Relaxed point defects in Cs2TeS2 (Cmc21)

Each is one defect in a periodic cell, named by the atoms that it adds and removes. Nearby atoms may have rearranged, and its site needn't be the most stable one. Unless it was free, the lattice is the bulk crystal's, which may come from another functional.

S in place of one Cs atom (Cs19S21Te10, charge -2, atomic moments summing to 0.6 μB), loosely relaxed in r2SCAN+rVV10:
50
Lattice="7.737 0 -8.1222 0 11.319 0 11.6055 5.6595 8.1222" pbc="T T T"
S 7.024 6.673 -6.761
Te 8.125 8.712 -5.376
Cs 7.765 1.225 -5.17
Cs 11.461 6.818 -5.095
S 6.147 9.339 -4.115
S 9.77 3.756 -3.928
S 5.572 3.561 -3.81
S 9.83 9.745 -3.774
Cs 7.631 6.236 -2.778
Cs 3.967 0.617 -2.617
Cs 15.437 6.367 -2.622
Cs 11.696 12.199 -2.581
Te 14.958 13.798 -1.473
Te 7.661 2.424 -1.397
Te 4.15 8.124 -1.418
Te 11.678 8.177 -1.419
Cs 3.669 4.457 -0.965
Cs 11.673 4.485 -1.023
Cs 7.784 10.09 -1.039
Cs 15.678 10.19 -0.815
S 2.244 7.589 -0.062
S 1.869 1.636 0.005
S 9.83 7.458 -0.028
S 5.857 1.831 0.098
S 17.449 7.286 0.065
S 5.869 7.429 0.131
S 13.481 7.501 0.086
S 9.52 13.193 0.059
S 17.217 13.385 0.109
S 13.486 13.041 0.293
Cs 7.845 4.862 1.374
Cs 3.894 10.502 1.47
Cs 11.485 10.482 1.463
Cs 15.436 16.071 1.457
Te 3.741 3.179 2.603
Te 7.807 8.805 2.716
Te 11.598 14.405 2.717
Te 15.401 8.72 2.769
Cs 15.615 12.357 3.048
Cs 11.633 6.754 3.075
Cs 7.685 12.492 3.077
S 5.64 3.945 3.88
S 5.956 9.43 4.121
S 13.533 9.451 4.121
S 9.618 9.403 4.209
S 13.453 14.981 4.165
S 9.767 15.099 4.152
Cs 11.554 12.038 5.781
Te 11.569 8.024 6.832
Cs 11.645 15.744 7.104

S in place of one Te atom (Cs20S21Te9, charge -2), loosely relaxed in r2SCAN+rVV10:
50
Lattice="7.737 0 -8.1222 0 11.319 0 11.6055 5.6595 8.1222" pbc="T T T"
Cs 7.904 4.977 -6.77
Te 7.839 8.904 -5.394
Cs 11.64 6.8 -5.166
Cs 7.629 1.319 -4.856
S 5.635 4.072 -4.34
S 9.818 3.87 -4.05
S 5.928 9.505 -4.067
S 13.486 3.721 -4.011
S 9.614 9.478 -3.854
Cs 7.658 6.37 -2.589
Cs 3.965 0.938 -2.518
Cs 11.475 12.21 -2.545
Te 11.585 8.114 -1.458
Te 3.859 8.346 -1.546
Te 15.604 13.806 -1.413
S 6.852 2.45 -1.283
Cs 4.066 4.537 -1.078
Cs 11.61 4.505 -1.092
Cs 15.496 10.13 -1.11
Cs 7.65 10.367 -0.953
S 13.701 13.151 -0.084
S 13.442 7.448 -0.035
S 9.762 7.527 0.011
S 2.114 7.587 -0.014
S 1.768 1.986 0.084
S 5.787 7.531 0.107
S 17.429 7.479 0.095
S 17.388 13.183 0.093
S 5.767 13.064 0.369
S 10.048 13.365 0.659
Cs 7.713 4.631 1.257
Cs 3.754 10.476 1.434
Cs 11.647 10.388 1.475
Cs 15.319 16.15 1.552
Te 11.544 14.205 2.42
Te 3.931 3.162 2.594
Te 7.674 8.736 2.592
Te 15.359 8.899 2.554
Cs 11.675 6.632 3.047
Cs 15.358 12.556 2.982
Cs 7.811 12.383 3.102
S 9.905 15.022 4.029
S 9.561 9.286 4.08
S 5.882 9.424 4.08
S 13.612 9.406 4.157
S 13.764 15.084 4.594
Cs 7.801 6.359 5.417
Cs 11.719 12.152 5.477
Te 11.506 8.15 6.76
Cs 11.644 15.833 7.115

S in place of one Te atom (Cs20S21Te9, charge -1, atomic moments summing to 0.6 μB), loosely relaxed in r2SCAN+rVV10:
50
Lattice="7.737 0 -8.1222 0 11.319 0 11.6055 5.6595 8.1222" pbc="T T T"
Cs 7.812 4.942 -6.749
Te 7.819 8.878 -5.421
Cs 11.644 6.822 -5.16
Cs 7.702 1.235 -4.967
S 5.665 3.919 -4.183
S 13.454 3.763 -4.018
S 9.767 3.853 -4.03
S 5.942 9.491 -4.046
S 9.623 9.462 -3.917
Cs 15.528 6.378 -2.662
Cs 3.941 0.841 -2.597
Cs 7.688 6.413 -2.611
Cs 11.5 12.177 -2.529
Te 3.815 8.278 -1.552
Te 11.603 8.129 -1.422
Te 15.553 13.803 -1.38
S 7.107 2.48 -1.274
Cs 11.609 4.51 -1.076
Cs 4.002 4.557 -1.068
Cs 15.491 10.14 -1.066
Cs 7.748 10.316 -0.988
S 9.768 7.53 0.032
S 13.449 7.472 0.009
S 2.07 7.55 -0.019
S 5.732 7.588 0.032
S 13.672 13.151 -0.02
S 1.835 1.944 0.075
S 17.49 7.5 0.089
S 17.366 13.178 0.084
S 5.882 1.815 0.213
S 9.95 13.36 0.642
Cs 7.732 4.774 1.317
Cs 3.781 10.479 1.402
Cs 11.647 10.42 1.483
Cs 15.337 16.144 1.535
Te 11.477 14.288 2.417
Te 7.705 8.786 2.645
Te 15.411 8.854 2.605
Te 3.865 3.189 2.652
Cs 15.425 12.514 2.993
Cs 11.66 6.651 3.05
Cs 7.76 12.419 3.127
S 9.826 15.05 4.028
S 9.573 9.322 4.115
S 13.632 9.395 4.15
S 5.882 9.457 4.096
S 13.643 15.036 4.46
Cs 11.662 12.136 5.455
Te 11.576 8.143 6.754
Cs 11.613 15.82 7.084
